Relaxed point defects in InGeSe3 (P-31m)

Each is one defect in a periodic cell, named by the atoms that it adds and removes. Nearby atoms may have rearranged, and its site needn't be the most stable one. Unless it was free, the lattice is the bulk crystal's, which may come from another functional.

One interstitial Ni atom (Ge10In10NiSe30, charge -1, atomic moments summing to 0.7 μB), relaxed in r2SCAN+rVV10:
51
Lattice="-3.2999 -5.7156 6.7897 -9.8997 5.7156 0 -9.8997 -5.7156 -6.7897" pbc="T T T"
In -13.201 -3.803 -6.762
Ge -9.845 -5.705 -5.543
Se -11.03 -3.741 -4.978
Se -14.313 -1.97 -4.971
Se -17.474 -0.108 -4.847
Se -12.267 -9.431 -1.991
Se -18.693 -5.908 -2.014
Se -18.555 -1.826 -1.986
Se -12.176 -5.714 -1.78
Se -15.371 -3.746 -1.799
Se -8.787 -3.733 -1.754
Se -12.052 -1.966 -1.782
Se -15.466 -0.007 -1.755
Se -8.89 0.015 -1.76
Se -12.052 1.988 -1.768
Se -15.339 -7.68 -1.718
Se -5.472 -1.994 -1.749
Ge -13.185 0.01 -1.158
Ge -16.507 -5.707 -1.132
Ge -9.904 -5.725 -1.133
Ge -6.605 -0.011 -1.15
In -19.799 -3.831 -0.698
In -19.802 -7.596 0.005
In -13.162 -7.624 0.033
In -13.211 -3.801 -0.004
In -6.617 -3.841 0.02
In -16.521 -1.928 0.026
In -9.896 -1.904 0.022
In -3.304 -1.911 0.029
In -9.881 1.919 0.012
Ge -13.187 0.002 1.209
Ge -6.606 -0.021 1.217
Ge -9.919 -5.767 1.252
Ge -16.529 -5.664 1.256
Ni -19.773 -3.814 1.733
Se -14.207 -5.697 1.768
Se -7.632 -5.731 1.828
Se -11.044 -3.728 1.762
Se -4.463 -3.748 1.801
Se -14.3 -1.974 1.821
Se -7.715 -2.02 1.81
Se -10.899 0.013 1.799
Se -4.316 -0.006 1.811
Se -7.736 1.954 1.814
Se -11.036 3.739 1.786
Se -11.147 -7.661 1.98
Se -17.534 -3.638 1.984
Se -8.777 -3.76 5.013
Se -12.081 -1.969 4.982
Se -5.6 -5.725 5.059
Ge -13.202 -0.004 5.65

One interstitial Ni atom (Ge10In10NiSe30, charge +1, atomic moments summing to 0.9 μB), loosely relaxed in r2SCAN+rVV10:
51
Lattice="-3.2999 -5.7156 6.7897 -9.8997 5.7156 0 -9.8997 -5.7156 -6.7897" pbc="T T T"
Ge -9.868 -5.678 -5.573
Se -11.019 -3.706 -4.987
Se -14.343 -2.028 -4.976
Se -17.46 -0.065 -4.937
Se -12.219 -9.428 -1.941
Se -18.733 -5.87 -1.926
Se -18.556 -1.858 -1.901
Se -15.382 -7.701 -1.774
Se -12.2 -5.722 -1.778
Se -15.39 -3.722 -1.767
Se -8.776 -3.734 -1.752
Se -12.051 -1.983 -1.765
Se -5.457 -1.996 -1.76
Se -15.47 0.001 -1.751
Se -12.057 1.982 -1.756
Se -8.897 0.011 -1.749
Ge -16.493 -5.712 -1.158
Ge -9.924 -5.703 -1.157
Ge -13.183 -0.001 -1.151
Ge -6.606 -0.023 -1.162
In -19.808 -3.822 -0.691
In -13.255 -7.6 -0.02
In -13.194 -3.793 0.014
In -6.594 -3.811 0.023
In -16.468 -1.883 0.031
In -9.898 -1.885 0.033
In -3.288 -1.918 0.04
In -9.896 1.898 0.023
In -3.296 1.866 0.016
In -6.569 3.746 -0.014
Ge -16.514 -5.769 1.216
Ge -9.891 -5.712 1.219
Ge -13.201 -0.001 1.216
Ge -6.587 -0.023 1.205
Se -7.611 -5.751 1.814
Se -14.229 -5.706 1.783
Ni -19.813 -3.683 1.783
Se -11.033 -3.726 1.8
Se -4.45 -3.738 1.809
Se -14.324 -1.99 1.829
Se -7.726 -2.002 1.815
Se -10.916 0.002 1.818
Se -4.3 -0.014 1.814
Se -7.73 1.966 1.797
Se -10.986 3.752 1.816
Se -17.529 -3.752 1.928
Se -11.237 -7.538 1.957
Se -5.578 -5.741 5.043
Se -8.752 -3.781 4.995
Se -12.032 -1.988 5.02
Ge -13.19 -0.024 5.632

One interstitial Ni atom (Ge10In10NiSe30, charge +3, atomic moments summing to 1.1 μB), relaxed in r2SCAN+rVV10:
51
Lattice="-3.2999 -5.7156 6.7897 -9.8997 5.7156 0 -9.8997 -5.7156 -6.7897" pbc="T T T"
Ge -9.856 -5.63 -5.438
Se -14.397 -2.031 -5.044
Se -11.062 -3.672 -4.942
Se -17.432 0.15 -4.901
Ni -6.653 -3.783 -3.395
Se -5.555 -2.114 -1.909
Se -12.126 -9.439 -1.774
Se -15.418 -7.689 -1.809
Se -18.805 -5.755 -1.829
Se -12.189 -5.747 -1.769
Se -8.712 -3.77 -1.809
Se -15.377 -3.714 -1.766
Se -18.608 -2 -1.823
Se -12.073 -1.948 -1.795
Se -8.962 -0.023 -1.847
Se -15.491 0.098 -1.823
Se -12.049 2.07 -1.747
Ge -6.659 -0.08 -1.368
Ge -9.886 -5.764 -1.205
Ge -16.527 -5.695 -1.182
Ge -13.179 0.074 -1.233
In -19.824 -3.823 -0.15
In -13.313 -7.625 -0.023
In -13.185 -3.813 -0.016
In -16.537 -1.895 -0.001
In -9.961 -1.804 0.027
In -9.845 1.913 -0.005
In -3.275 1.862 -0.008
In -6.604 -3.777 0.125
In -3.076 -1.928 0.233
Ge -6.577 -0.051 1.038
Ge -16.532 -5.773 1.225
Ge -9.842 -5.711 1.179
Ge -13.228 0.008 1.172
Se -11.017 -3.736 1.749
Se -4.324 -0.011 1.745
Se -7.663 1.973 1.664
Se -10.98 -7.726 1.786
Se -14.225 -5.708 1.777
Se -7.562 -5.745 1.798
Se -17.712 -3.786 1.811
Se -4.425 -3.718 1.823
Se -14.363 -1.981 1.753
Se -7.788 -1.937 1.77
Se -10.941 0.06 1.797
Se -10.879 3.748 1.952
Se -8.703 -3.88 4.828
Se -12.048 -1.953 5.043
Se -5.564 -5.785 5.116
Ge -13.169 0.007 5.744
In -9.771 -2.093 6.572

One interstitial Fe atom (FeGe10In10Se30, charge +2, atomic moments summing to 3.7 μB), relaxed in r2SCAN+rVV10:
51
Lattice="-3.2999 -5.7156 6.7897 -9.8997 5.7156 0 -9.8997 -5.7156 -6.7897" pbc="T T T"
Ge -9.903 -5.654 -5.531
Se -11.073 -3.682 -4.989
Se -14.358 -2.028 -5.001
Se -17.481 0.093 -4.977
Fe -6.724 -3.776 -3.384
Se -12.12 -9.442 -1.812
Se -15.416 -7.693 -1.831
Se -18.794 -5.761 -1.823
Se -12.19 -5.737 -1.782
Se -8.731 -3.776 -1.782
Se -15.381 -3.717 -1.777
Se -18.596 -2 -1.826
Se -12.041 -1.984 -1.784
Se -5.512 -2.043 -1.832
Se -8.941 -0.004 -1.809
Se -15.461 0.065 -1.778
Se -12.039 2.027 -1.798
Ge -6.65 -0.027 -1.262
Ge -9.896 -5.782 -1.207
Ge -16.518 -5.704 -1.179
Ge -13.14 0.036 -1.205
In -19.814 -3.836 -0.169
In -13.312 -7.641 -0.064
In -13.197 -3.816 -0.009
In -16.506 -1.905 0.009
In -9.875 1.923 0.012
In -6.569 -3.783 0.143
In -3.152 -1.929 0.092
In -9.935 -1.797 0.055
Ge -6.584 -0.021 1.113
Ge -16.502 -5.781 1.195
Ge -9.836 -5.688 1.175
Ge -13.218 0.006 1.17
Se -10.977 -7.71 1.741
Se -4.308 -0.03 1.743
Se -7.7 1.977 1.735
Se -14.2 -5.73 1.773
Se -7.565 -5.75 1.805
Se -17.688 -3.792 1.773
Se -11.021 -3.729 1.762
Se -4.403 -3.708 1.817
Se -14.343 -1.983 1.776
Se -7.764 -1.952 1.8
Se -10.943 0.048 1.816
Se -10.945 3.752 1.884
Se -8.744 -3.81 4.9
Se -5.565 -5.755 5.049
Se -12.026 -1.977 5.038
Ge -13.176 -0.01 5.674
In -9.809 -2.008 6.705
In -6.608 -3.844 6.761

One interstitial Fe atom (FeGe10In10Se30, charge +4, atomic moments summing to 3.8 μB), loosely relaxed in r2SCAN+rVV10:
51
Lattice="-3.2999 -5.7156 6.7897 -9.8997 5.7156 0 -9.8997 -5.7156 -6.7897" pbc="T T T"
Ge -9.898 -5.626 -5.446
Se -14.407 -2.037 -5.054
Se -11.08 -3.66 -4.945
Se -17.465 0.12 -4.927
Fe -6.685 -3.758 -3.401
Se -18.794 -5.77 -1.853
Se -5.549 -2.069 -1.884
Se -8.987 -0.016 -1.85
Se -12.123 -9.441 -1.767
Se -15.426 -7.699 -1.845
Se -12.198 -5.747 -1.782
Se -8.726 -3.785 -1.781
Se -15.363 -3.708 -1.779
Se -18.591 -1.996 -1.825
Se -12.058 -1.957 -1.787
Se -15.459 0.096 -1.783
Se -12.045 2.077 -1.749
Ge -6.688 -0.044 -1.354
Ge -9.907 -5.788 -1.196
Ge -16.513 -5.696 -1.219
Ge -13.135 0.072 -1.213
In -19.798 -3.843 -0.195
In -13.338 -7.635 -0.055
In -13.18 -3.822 -0.015
In -16.522 -1.904 0.003
In -9.957 -1.788 0.05
In -9.847 1.926 0.008
In -6.575 -3.788 0.179
In -3.087 -1.929 0.226
Ge -6.572 -0.032 1.044
Ge -16.512 -5.809 1.196
Ge -9.831 -5.685 1.192
Ge -13.215 0.003 1.204
Se -4.316 -0.008 1.742
Se -7.667 1.983 1.677
Se -10.98 -7.705 1.778
Se -7.553 -5.76 1.816
Se -14.214 -5.725 1.768
Se -17.691 -3.815 1.783
Se -11.022 -3.726 1.764
Se -14.356 -1.99 1.763
Se -7.78 -1.928 1.767
Se -10.929 0.067 1.819
Se -4.408 -3.72 1.855
Se -10.896 3.754 1.957
Se -8.718 -3.869 4.816
Se -12.057 -1.955 5.039
Se -5.571 -5.788 5.102
Ge -13.181 0.002 5.735
In -9.782 -2.091 6.568
In -6.593 -3.858 6.76

One interstitial Fe atom (FeGe10In10Se30, atomic moments summing to 2.1 μB), loosely relaxed in r2SCAN+rVV10:
51
Lattice="-3.2999 -5.7156 6.7897 -9.8997 5.7156 0 -9.8997 -5.7156 -6.7897" pbc="T T T"
In -13.231 -3.76 -6.765
Ge -9.86 -5.693 -5.559
Se -11.049 -3.697 -5.021
Se -14.29 -1.836 -4.982
Se -17.592 0.037 -4.644
Se -12.201 -9.442 -1.941
Se -18.625 -1.943 -1.85
Se -15.305 -7.709 -1.787
Se -18.638 -5.717 -1.796
Se -12.148 -5.709 -1.801
Se -15.292 -3.691 -1.8
Se -8.756 -3.694 -1.783
Se -12.003 -1.953 -1.779
Se -5.449 -2.004 -1.774
Se -15.492 -0.019 -1.757
Se -8.881 0.013 -1.761
Se -12.096 1.964 -1.77
Ge -16.364 -5.697 -1.167
Ge -9.868 -5.686 -1.199
Ge -13.211 -0.017 -1.159
Ge -6.59 -0.027 -1.174
In -20.005 -3.601 -0.268
In -13.19 -7.608 -0.009
In -13.133 -3.776 -0.026
In -6.599 -3.832 0.006
In -16.515 -1.959 0.026
In -9.859 -1.893 0.029
In -3.307 -1.876 0.028
In -9.983 1.871 0.038
Fe -19.032 -5.737 0.674
Ge -16.261 -5.703 1.225
Ge -9.865 -5.715 1.171
Ge -13.22 -0.02 1.209
Ge -6.595 -0.007 1.197
Se -10.975 -7.706 1.778
Se -13.98 -5.687 1.803
Se -7.587 -5.744 1.79
Se -17.614 -3.866 1.799
Se -10.982 -3.724 1.786
Se -4.454 -3.74 1.787
Se -14.337 -2.013 1.803
Se -7.71 -1.989 1.818
Se -10.932 -0.021 1.826
Se -4.318 0.036 1.809
Se -7.768 1.96 1.786
Se -11.049 3.754 1.795
Se -8.75 -3.784 4.937
Se -12.253 -2.036 4.882
Se -5.612 -5.7 5.061
Ge -13.214 -0.003 5.636
In -10.158 -2.141 6.548

One interstitial Fe atom (FeGe10In10Se30, charge -2, atomic moments summing to 2 μB), loosely relaxed in r2SCAN+rVV10:
51
Lattice="-3.2999 -5.7156 6.7897 -9.8997 5.7156 0 -9.8997 -5.7156 -6.7897" pbc="T T T"
Se -17.087 0.083 -5.145
Se -11.252 -3.616 -4.998
Se -14.341 -1.996 -5.049
Ge -10.039 -5.76 -4.892
Fe -8.522 -5.682 -3.131
Se -8.559 -3.526 -1.906
Se -18.471 -2.092 -1.851
Se -15.472 -0.016 -1.853
Se -15.408 -7.72 -1.837
Se -12.441 -5.781 -1.777
Se -18.781 -5.722 -1.836
Se -15.328 -3.766 -1.837
Se -12.078 -2.002 -1.814
Se -5.382 -1.905 -1.844
Se -8.909 0.051 -1.807
Se -12.058 1.962 -1.824
Se -12.133 -9.526 -1.618
Ge -10.09 -5.699 -1.552
Ge -16.504 -5.725 -1.223
Ge -13.191 -0.003 -1.222
Ge -6.616 0.011 -1.217
In -6.604 -3.79 -0.091
In -19.749 -3.724 -0.051
In -16.467 -1.898 -0.051
In -9.922 -1.903 -0.066
In -13.242 -3.827 -0.004
In -3.347 -1.887 0.004
In -9.923 1.928 0.037
In -13.265 -7.68 0.064
Ge -9.91 -5.697 0.857
Ge -13.208 0.007 1.148
Ge -16.528 -5.708 1.151
Ge -6.637 0.011 1.154
Se -7.686 -5.681 1.649
Se -10.999 -7.622 1.706
Se -11.037 -3.769 1.673
Se -4.547 -3.788 1.744
Se -7.781 -1.96 1.747
Se -14.247 -5.694 1.786
Se -17.526 -3.66 1.766
Se -14.342 -1.955 1.769
Se -10.926 -0.04 1.764
Se -4.377 0.02 1.793
Se -7.748 1.992 1.788
Se -11.294 3.528 1.789
Se -8.773 -3.737 4.96
Se -5.442 -5.733 5.191
Se -12.124 -1.903 5.16
Ge -13.144 -0.001 6.212
In -6.616 -3.821 6.759
In -9.891 -1.913 6.753

One interstitial Fe atom (FeGe10In10Se30, charge -4, atomic moments summing to 2.1 μB), loosely relaxed in r2SCAN+rVV10:
51
Lattice="-3.2999 -5.7156 6.7897 -9.8997 5.7156 0 -9.8997 -5.7156 -6.7897" pbc="T T T"
Se -14.565 -2.334 -5.266
Ge -9.875 -5.659 -5.074
Se -11.283 -3.633 -5.1
Se -17.276 -0.355 -4.924
Se -12.281 -9.525 -1.931
Se -18.604 -5.795 -1.886
Se -12.058 -1.951 -1.919
Se -5.475 -1.983 -1.853
Se -15.438 0.04 -1.912
Se -12.019 1.997 -1.888
Se -18.665 -1.745 -1.846
Se -8.901 -0.011 -1.85
Se -15.452 -7.541 -1.735
Se -12.071 -5.735 -1.711
Se -8.845 -3.858 -1.711
Se -15.41 -3.809 -1.677
Ge -13.166 0.02 -1.293
Ge -6.613 -0.003 -1.244
In -19.84 -3.786 -0.681
Ge -16.517 -5.678 -0.588
Ge -9.936 -5.725 -0.59
In -13.301 -7.605 -0.065
In -13.164 -3.785 -0.056
In -6.613 -3.774 -0.095
In -9.884 -1.897 -0.091
In -16.503 -1.835 -0.076
In -3.285 -1.923 -0.041
In -9.902 1.917 -0.049
Ge -13.17 0.019 1.087
Ge -6.602 -0.007 1.137
Se -7.351 -5.571 1.646
Se -11.057 -3.468 1.649
Se -13.964 -5.634 1.68
Se -4.39 -3.711 1.683
Se -7.726 -1.971 1.718
Se -14.286 -1.923 1.717
Se -4.336 -0.115 1.739
Se -10.899 0.073 1.709
Se -7.813 1.911 1.727
Se -11.097 3.654 1.729
Se -11.347 -8.002 1.755
Fe -19.675 -3.949 1.844
Se -17.412 -3.362 1.9
Ge -16.501 -5.765 1.983
Ge -9.894 -5.733 1.963
Se -8.783 -3.816 4.772
Se -12.129 -1.91 5.03
Se -5.51 -5.768 5.062
Ge -13.188 0.016 6.022
In -6.63 -3.842 6.645
In -9.881 -1.942 6.573

One interstitial Fe atom (FeGe10In10Se30, charge -3, atomic moments summing to 1.3 μB), relaxed in r2SCAN+rVV10:
51
Lattice="-3.2999 -5.7156 6.7897 -9.8997 5.7156 0 -9.8997 -5.7156 -6.7897" pbc="T T T"
Se -17.102 0.016 -5.206
Se -11.221 -3.516 -5.082
Se -14.594 -2.293 -5.126
Ge -9.912 -5.708 -4.756
Fe -14.946 -0.184 -4.164
Se -15.336 -7.641 -1.852
Se -18.675 -5.705 -1.887
Se -8.777 -3.718 -1.856
Se -18.704 -1.94 -1.949
Se -12.071 -1.949 -1.851
Se -15.464 0.07 -1.854
Se -12.063 1.966 -1.862
Se -12.197 -5.708 -1.819
Se -15.33 -3.796 -1.848
Se -5.481 -1.986 -1.834
Se -8.902 0.007 -1.813
Se -12.124 -9.553 -1.662
Ge -9.904 -5.707 -1.248
Ge -13.184 0.024 -1.198
Ge -6.611 -0.006 -1.213
Ge -16.475 -5.723 -1.07
In -19.725 -3.758 -0.115
In -13.213 -3.767 -0.075
In -13.2 -7.644 -0.012
In -6.641 -3.781 0.031
In -16.494 -1.904 -0.041
In -9.911 -1.897 -0.05
In -3.348 -1.907 -0.015
In -9.941 1.946 -0.002
Ge -9.905 -5.705 1.139
Ge -13.221 -0.016 1.182
Ge -6.641 0.036 1.162
Ge -16.406 -5.678 1.333
Se -14.071 -5.607 1.732
Se -11.04 -3.706 1.717
Se -10.925 -0.036 1.736
Se -4.364 -0.028 1.747
Se -11.255 3.538 1.733
Se -11.047 -7.661 1.764
Se -7.665 -5.65 1.825
Se -4.491 -3.794 1.807
Se -17.65 -3.591 1.808
Se -14.269 -1.997 1.822
Se -7.779 -1.947 1.768
Se -7.863 1.931 1.789
Se -8.757 -3.799 4.872
Se -12.169 -1.885 5.104
Se -5.443 -5.751 5.152
Ge -13.172 0.01 6.267
In -9.925 -1.94 6.618
In -6.551 -3.808 6.682

One interstitial Fe atom (FeGe10In10Se30, charge -1, atomic moments summing to 2.8 μB), loosely relaxed in r2SCAN+rVV10:
51
Lattice="-3.2999 -5.7156 6.7897 -9.8997 5.7156 0 -9.8997 -5.7156 -6.7897" pbc="T T T"
Ge -9.844 -5.708 -5.562
Se -11.053 -3.749 -5.006
Se -14.263 -1.822 -4.955
Se -17.62 0.028 -4.592
Se -12.209 -9.453 -1.965
Se -18.656 -1.931 -1.863
Se -15.27 -7.682 -1.812
Se -18.607 -5.72 -1.815
Se -12.147 -5.725 -1.813
Se -15.273 -3.678 -1.803
Se -8.751 -3.695 -1.793
Se -5.454 -1.989 -1.8
Se -12.021 -1.923 -1.799
Se -15.501 -0.017 -1.771
Se -8.864 0.012 -1.773
Se -12.094 1.963 -1.78
Ge -16.345 -5.692 -1.182
Ge -9.878 -5.673 -1.194
Ge -13.226 -0.004 -1.162
Ge -6.582 -0.021 -1.177
In -20.011 -3.608 -0.276
In -16.525 -9.456 0.01
In -13.193 -7.626 0.022
In -13.103 -3.774 -0.035
In -6.585 -3.825 0.007
In -16.537 -1.957 0.016
In -9.87 -1.899 0.031
In -3.33 -1.889 0.033
In -9.975 1.865 0.038
Fe -19.043 -5.733 0.722
Ge -16.247 -5.698 1.214
Ge -9.893 -5.727 1.179
Ge -13.208 -0.014 1.207
Ge -6.598 -0.012 1.198
Se -10.985 -7.716 1.811
Se -13.981 -5.675 1.815
Se -7.616 -5.745 1.789
Se -17.581 -3.863 1.826
Se -4.45 -3.758 1.814
Se -10.979 -3.731 1.813
Se -14.339 -2.003 1.79
Se -7.705 -1.993 1.826
Se -10.93 -0.018 1.848
Se -4.327 0.034 1.812
Se -7.755 1.955 1.796
Se -11.061 3.756 1.786
Se -8.757 -3.782 4.909
Se -12.276 -2.035 4.868
Se -5.608 -5.717 5.054
Ge -13.215 -0.004 5.631
In -10.157 -2.133 6.531

One interstitial Fe atom (FeGe10In10Se30, charge +1, atomic moments summing to 2.9 μB), relaxed in r2SCAN+rVV10:
51
Lattice="-3.2999 -5.7156 6.7897 -9.8997 5.7156 0 -9.8997 -5.7156 -6.7897" pbc="T T T"
Ge -9.9 -5.686 -5.536
Se -11.067 -3.717 -4.974
Se -14.332 -2.025 -4.97
Se -17.474 0.071 -4.984
Fe -6.626 -3.792 -3.39
Se -12.114 -9.441 -1.795
Se -15.396 -7.686 -1.787
Se -18.786 -5.753 -1.791
Se -12.197 -5.737 -1.771
Se -8.708 -3.769 -1.809
Se -15.383 -3.725 -1.769
Se -18.621 -2.001 -1.816
Se -12.048 -1.989 -1.812
Se -5.489 -2.033 -1.825
Se -8.913 0.013 -1.825
Se -15.493 0.068 -1.821
Se -12.035 2.009 -1.819
Ge -6.622 -0.008 -1.261
Ge -9.895 -5.757 -1.205
Ge -13.173 0.023 -1.248
Ge -16.514 -5.705 -1.136
In -19.817 -3.829 -0.126
In -13.273 -7.635 -0.002
In -13.194 -3.815 -0.011
In -16.513 -1.902 -0.001
In -3.204 -1.928 0.029
In -9.917 -1.836 -0.014
In -9.879 1.916 0.004
In -3.304 1.88 -0.015
In -6.54 3.751 -0.01
In -6.594 -3.788 0.097
Ge -13.215 0.004 1.127
Ge -6.59 -0.022 1.115
Ge -16.499 -5.754 1.238
Ge -9.861 -5.703 1.178
Se -4.312 -0.034 1.742
Se -10.976 -7.733 1.778
Se -14.191 -5.718 1.799
Se -7.577 -5.738 1.791
Se -17.704 -3.77 1.807
Se -11.02 -3.717 1.753
Se -4.411 -3.719 1.782
Se -14.343 -1.975 1.758
Se -7.764 -1.96 1.783
Se -10.939 0.019 1.771
Se -7.715 1.958 1.763
Se -10.985 3.729 1.848
Se -8.748 -3.76 4.943
Se -5.568 -5.737 5.033
Se -12.032 -1.974 5.037
Ge -13.182 -0.007 5.669

One interstitial Fe atom (FeGe10In10Se30, charge +3, atomic moments summing to 4.5 μB), loosely relaxed in r2SCAN+rVV10:
51
Lattice="-3.2999 -5.7156 6.7897 -9.8997 5.7156 0 -9.8997 -5.7156 -6.7897" pbc="T T T"
Ge -9.922 -5.649 -5.505
Se -11.08 -3.677 -4.968
Se -14.377 -2.032 -5.013
Se -17.486 0.104 -4.959
Fe -6.703 -3.794 -3.385
Se -12.127 -9.437 -1.783
Se -15.423 -7.691 -1.829
Se -18.789 -5.767 -1.835
Se -12.185 -5.748 -1.773
Se -8.728 -3.796 -1.809
Se -15.379 -3.708 -1.778
Se -5.543 -2.053 -1.848
Se -18.585 -2.014 -1.827
Se -12.044 -1.977 -1.787
Se -8.961 -0.006 -1.826
Se -15.459 0.106 -1.798
Se -12.044 2.056 -1.785
Ge -6.669 -0.016 -1.297
Ge -9.896 -5.806 -1.206
Ge -16.516 -5.695 -1.177
Ge -13.128 0.054 -1.214
In -19.809 -3.855 -0.189
In -13.338 -7.639 -0.047
In -13.198 -3.82 -0.012
In -16.511 -1.905 0.004
In -9.873 1.929 0.011
In -9.948 -1.773 0.059
In -6.561 -3.772 0.171
In -3.11 -1.928 0.152
Ge -6.584 -0.019 1.084
Ge -16.507 -5.793 1.201
Ge -9.82 -5.677 1.182
Ge -13.23 0.009 1.166
Se -4.317 -0.026 1.738
Se -7.688 1.989 1.705
Se -10.95 -7.713 1.774
Se -7.547 -5.755 1.802
Se -14.206 -5.728 1.783
Se -17.713 -3.807 1.793
Se -11.019 -3.726 1.755
Se -4.401 -3.702 1.83
Se -14.352 -1.986 1.764
Se -7.773 -1.943 1.787
Se -10.955 0.058 1.813
Se -10.921 3.744 1.927
Se -8.724 -3.835 4.85
Se -12.026 -1.971 5.037
Se -5.564 -5.765 5.07
Ge -13.173 -0.014 5.695
In -9.78 -2.05 6.642
In -6.608 -3.846 6.757

One interstitial B atom (BGe10In10Se30, charge +3), relaxed in r2SCAN+rVV10:
51
Lattice="-3.2999 -5.7156 6.7897 -9.8997 5.7156 0 -9.8997 -5.7156 -6.7897" pbc="T T T"
Ge -10.003 -5.727 -5.499
Se -17.402 0.027 -5.113
Se -11.107 -3.698 -5.017
Se -14.505 -1.7 -4.651
B -15.485 0.018 -4.039
Se -15.468 0.154 -1.958
Se -18.649 -1.956 -1.894
Se -12.039 -2.005 -1.858
Se -12.107 -9.463 -1.8
Se -12.186 -5.734 -1.791
Se -15.378 -3.792 -1.79
Se -8.751 -3.709 -1.796
Se -8.888 0.021 -1.773
Se -12.027 2.01 -1.817
Se -15.351 -7.714 -1.726
Se -18.773 -5.725 -1.726
Se -5.488 -1.998 -1.707
Ge -13.117 0.006 -1.298
Ge -9.896 -5.688 -1.212
Ge -6.613 0.005 -1.158
Ge -16.507 -5.749 -1.098
In -16.465 -1.781 -0.291
In -19.818 -3.725 -0.152
In -13.157 -7.621 0.034
In -13.135 -3.818 -0.028
In -3.303 -1.956 0.03
In -9.936 -1.86 -0.017
In -9.916 1.887 0.044
In -6.767 -3.592 0.172
Ge -13.312 -0.004 1.08
Ge -9.868 -5.727 1.157
Ge -6.575 0.066 1.213
Ge -16.331 -5.727 1.272
Se -14.442 -2.026 1.629
Se -7.546 -5.798 1.671
Se -10.936 -7.75 1.766
Se -10.984 -3.735 1.782
Se -4.495 -3.732 1.768
Se -11.039 -0.026 1.758
Se -4.269 0.086 1.762
Se -7.71 2.057 1.786
Se -14.076 -5.708 1.855
Se -7.8 -1.837 1.912
Se -11.045 3.701 1.89
Se -17.775 -4.003 2.099
Se -5.467 -5.877 4.952
Se -8.702 -3.781 4.956
Se -12.052 -2.038 5.02
Ge -13.103 -0.047 5.682
In -6.495 -4.052 6.568
In -9.893 -2.012 6.681

One interstitial B atom (BGe10In10Se30, charge +1), loosely relaxed in r2SCAN+rVV10:
51
Lattice="-3.2999 -5.7156 6.7897 -9.8997 5.7156 0 -9.8997 -5.7156 -6.7897" pbc="T T T"
In -16.474 -1.918 -6.773
Ge -9.807 -5.59 -5.593
Se -11.052 -3.691 -4.957
Se -14.372 -2.003 -4.96
Se -17.39 0.165 -4.841
Se -12.313 -9.364 -2.03
Se -18.467 -1.779 -2.038
Se -15.409 -3.724 -1.75
Se -15.362 -7.677 -1.703
Se -12.203 -5.757 -1.704
Se -8.811 -3.722 -1.702
Se -12.047 -2.003 -1.716
Se -5.423 -1.979 -1.736
Se -15.446 -0.005 -1.742
Se -8.896 -0.026 -1.727
Se -12.044 1.99 -1.714
Ge -16.542 -5.706 -1.172
Ge -9.902 -5.74 -1.158
Ge -13.169 -0.005 -1.124
Ge -6.603 -0.022 -1.147
In -19.804 -3.787 -0.999
In -13.213 -3.81 0.048
In -6.579 -3.798 -0.002
In -16.498 -1.884 0.042
In -9.886 1.882 0.035
In -3.317 1.883 0.017
In -13.227 -7.618 0.084
In -9.905 -1.921 0.109
In -3.269 -1.908 0.094
Ge -9.848 -5.84 1.222
Ge -16.636 -5.702 1.207
B -19.793 -3.791 1.241
Ge -13.216 -0.009 1.241
Ge -6.588 -0.014 1.219
Se -14.33 -5.66 1.827
Se -7.574 -5.728 1.814
Se -11.047 -3.887 1.84
Se -4.454 -3.736 1.822
Se -7.702 -2.014 1.83
Se -4.302 0.007 1.84
Se -7.747 1.979 1.804
Se -10.898 3.824 1.824
Se -14.332 -2.006 1.85
Se -10.929 -0.013 1.851
Se -10.974 -7.849 1.996
Se -17.8 -3.697 1.958
Se -8.838 -0.241 4.759
Se -8.766 -3.769 5.017
Se -12.028 -1.963 5.047
Se -5.578 -5.751 5.082
Ge -13.172 0.025 5.606

One interstitial B atom (BGe10In10Se30, charge -1), loosely relaxed in r2SCAN+rVV10:
51
Lattice="-3.2999 -5.7156 6.7897 -9.8997 5.7156 0 -9.8997 -5.7156 -6.7897" pbc="T T T"
In -16.512 -1.987 -6.699
Se -11.425 -3.436 -5.089
Se -14.399 -1.945 -4.998
Ge -10.213 -5.473 -4.95
Se -17.182 -0.068 -4.513
B -8.886 -5.131 -3.397
Se -8.574 -3.385 -2.344
Se -15.401 -7.712 -1.874
Se -12.207 -5.844 -1.914
Se -12.033 -1.948 -1.857
Ge -9.78 -6.108 -1.809
Se -15.346 -3.819 -1.844
Se -5.343 -1.889 -1.844
Se -15.409 -0.098 -1.822
Se -8.923 0.118 -1.794
Se -18.849 -5.85 -1.673
Se -12.052 2.002 -1.727
Se -18.628 -2.508 -1.62
Se -12.05 -9.556 -1.522
Ge -16.539 -5.77 -1.192
Ge -6.628 0.003 -1.235
Ge -13.152 0.003 -1.142
In -6.634 -3.813 -0.331
In -13.152 -3.87 -0.163
In -9.922 -1.804 -0.113
In -13.221 -7.598 -0.045
In -16.43 -1.982 -0.008
In -3.331 -1.895 0.111
In -9.966 1.962 0.164
In -19.83 -3.909 0.359
Ge -9.78 -5.684 0.593
Ge -6.651 -0.032 1.134
Ge -16.489 -5.714 1.177
Ge -13.218 -0.008 1.221
Se -7.595 -5.661 1.513
Se -10.938 -3.781 1.455
Se -7.763 -2.054 1.618
Se -10.974 -7.465 1.659
Se -14.186 -5.664 1.723
Se -4.555 -3.775 1.726
Se -14.252 -2.044 1.762
Se -10.928 -0.014 1.831
Se -4.399 0.042 1.773
Se -17.502 -3.712 1.885
Se -7.763 1.92 1.859
Se -11.197 3.726 1.971
Se -8.845 -3.721 4.938
Se -5.473 -5.759 5.207
Se -12.132 -1.884 5.319
Ge -13.195 0.054 6.209
In -6.714 -3.794 6.657
